Relaxed point defects in STeZn2 (I-42d)

Each is one defect in a periodic cell, named by the atoms that it adds and removes. Nearby atoms may have rearranged, and its site needn't be the most stable one. Unless it was free, the lattice is the bulk crystal's, which may come from another functional.

One S vacancy (S15Te16Zn32), relaxed in r2SCAN+rVV10:
63
Lattice="-11.4468 0 0 0 -11.4468 0 17.1703 17.1703 11.4136" pbc="T T T"
Te -2.844 -8.618 0.025
S -5.712 -5.733 0.021
S -0.008 -5.731 0.017
Te -8.58 -2.874 0.036
S -5.72 0.01 0.023
Te -8.725 -8.698 0.075
Te -2.755 -2.74 0.079
Zn -1.01 -0.955 1.222
Zn 0.783 1.118 1.215
Zn -6.988 -7.181 1.416
Zn -4.488 -4.253 1.429
Zn -1.213 -7.162 1.459
Zn 1.111 -4.252 1.454
Zn -6.941 -1.373 1.461
Zn -4.536 1.45 1.467
Te 2.828 -5.698 2.831
S -5.743 -2.849 2.846
S -0.044 -2.719 2.782
Te 2.745 0.029 2.793
S -0.015 2.808 2.826
Te -2.855 -5.7 2.88
Te -2.867 0.017 2.872
S -5.766 2.87 2.871
Zn -1.403 -3.98 4.244
Zn 1.418 4.029 4.234
Zn 4.271 -4.052 4.28
Zn -4.293 -1.676 4.273
Zn 1.429 -1.675 4.285
Zn -1.445 1.685 4.295
Zn 4.225 1.651 4.264
Zn -4.311 4.069 4.282
Te -0.003 0.008 5.723
Te 5.68 -0.036 5.705
S 2.843 2.879 5.721
S 8.571 2.876 5.726
Te 5.704 5.733 5.707
Te 0.058 5.77 5.675
S 2.855 8.583 5.738
S 8.583 8.599 5.717
Zn 7.372 1.397 7.11
Zn 9.859 4.311 7.069
Zn 7.35 7.187 7.128
Zn 9.785 10.026 7.149
Zn 1.661 1.428 7.153
Zn 4.005 4.357 7.15
Zn 1.723 7.131 7.225
Zn 4.064 9.967 7.21
Te 5.67 2.839 8.525
S 8.664 5.773 8.496
Te 11.462 2.882 8.583
Te 11.443 8.584 8.584
S 8.567 11.44 8.583
S 2.874 11.46 8.598
S 2.964 5.764 8.699
Te 5.69 8.483 8.679
Zn 7.458 4.251 9.648
Zn 12.915 4.535 10.016
Zn 7.154 10.205 10.008
Zn 12.893 10.234 10.001
Zn 10.035 12.631 9.991
Zn 10.013 6.962 10.053
Zn 4.268 12.664 10.066
Zn 4.564 6.736 10.438
